Relaxed crystal structures

LiInW2O8 (C2/c), relaxed in r2SCANh:
{"group": "C2/c", "cell": {"a": 9.528, "b": 11.468, "c": 5.002, "beta": 91.79}, "sites": [["Li", "4e", 0, 0.0793, 0.25], ["In", "4e", 0, 0.5917, 0.25], ["W", "8f", 0.2332, 0.1597, 0.7515], ["O", "8f", 0.1226, 0.4355, 0.1103], ["O", "8f", 0.1238, 0.0596, 0.5954], ["O", "8f", 0.1391, 0.1956, 0.047], ["O", "8f", 0.1482, 0.3006, 0.5666]]}

LiLuW2O8 (P2/c), relaxed in r2SCANh:
{"group": "P2/n", "cell": {"a": 9.802, "b": 5.852, "c": 4.949, "beta": 92.22}, "sites": [["Lu", "2e", 0.25, 0.6821, 0.25], ["Li", "2f", 0.75, 0.7276, 0.25], ["W", "4g", 1.0153, 0.1797, 0.2499], ["O", "4g", 0.098, 0.8935, 0.4409], ["O", "4g", 0.8888, 0.9061, 0.0436], ["O", "4g", 0.1333, 0.3733, 0.4048], ["O", "4g", 0.8869, 0.3636, 0.1063]]}

LiBiW2O8 (P2/c), relaxed in r2SCANh:
{"group": "P2/n", "cell": {"a": 10.045, "b": 6.092, "c": 4.963, "beta": 92.22}, "sites": [["Bi", "2e", 0.25, 0.6737, 0.25], ["Li", "2f", 0.75, 0.7669, 0.25], ["W", "4g", 0.0189, 0.1723, 0.2509], ["O", "4g", 0.0955, 0.8975, 0.4435], ["O", "4g", 0.891, 0.9118, 0.0453], ["O", "4g", 0.1361, 0.3507, 0.4133], ["O", "4g", 0.8957, 0.3589, 0.1203]]}

LiLuW2O8 (P2/c), relaxed in r2SCANh:
{"group": "P2/c", "cell": {"a": 9.706, "b": 5.531, "c": 5.038, "beta": 93.58}, "sites": [["Lu", "2e", 0, 0.7382, 0.25], ["Li", "2f", 0.5, 0.6572, 0.25], ["W", "4g", 0.2621, 0.187, 0.2167], ["O", "4g", 0.3506, 0.8849, 0.4096], ["O", "4g", 0.1326, 0.9266, -0.0259], ["O", "4g", 0.3789, 0.3699, 0.3936], ["O", "4g", 0.1297, 0.4031, 0.0977]]}

LiInW2O8 (P2/c), no spin, relaxed in r2SCANh:
{"group": "P2/c", "cell": {"a": 9.55, "b": 5.737, "c": 4.971, "beta": 91.41}, "sites": [["In", "2e", 0, 0.6922, 0.25], ["Li", "2f", 0.5, 0.6554, 0.25], ["W", "4g", 0.2606, 0.1803, 0.246], ["O", "4g", 0.3529, 0.8956, 0.4332], ["O", "4g", 0.141, 0.9001, 0.0446], ["O", "4g", 0.3773, 0.3712, 0.3991], ["O", "4g", 0.1249, 0.3799, 0.1055]]}

LiLuW2O8 (C2), relaxed in r2SCANh:
{"group": "I2", "cell": {"a": 5.087, "b": 10.923, "c": 5.086, "beta": 90.42}, "sites": [["Lu", "2a", 0, 0.62, 0], ["Li", "2b", 0, 0.8562, 0.5], ["W", "2a", 0, 0.1238, 0], ["W", "2b", 0, 0.3699, 0.5], ["O", "4c", 0.167, 0.0366, 0.2449], ["O", "4c", 0.2497, 0.2078, 0.8308], ["O", "4c", 0.8427, 0.461, 0.2547], ["O", "4c", 0.7549, 0.28, 0.6612]]}

LiHf2ReO8 (P2/c), relaxed in r2SCANh:
{"group": "P2/n", "cell": {"a": 9.199, "b": 5.723, "c": 5.335, "beta": 86.84}, "sites": [["Re", "2e", 0.25, 0.6256, 0.25], ["Li", "2f", 0.75, 0.6764, 0.25], ["Hf", "4g", 0.9877, 0.1401, 0.2364], ["O", "4g", 0.1187, 0.878, 0.3961], ["O", "4g", 0.8877, 0.8749, 0.0792], ["O", "4g", 0.1261, 0.4119, 0.3831], ["O", "4g", 0.8452, 0.3523, 0.0412]]}
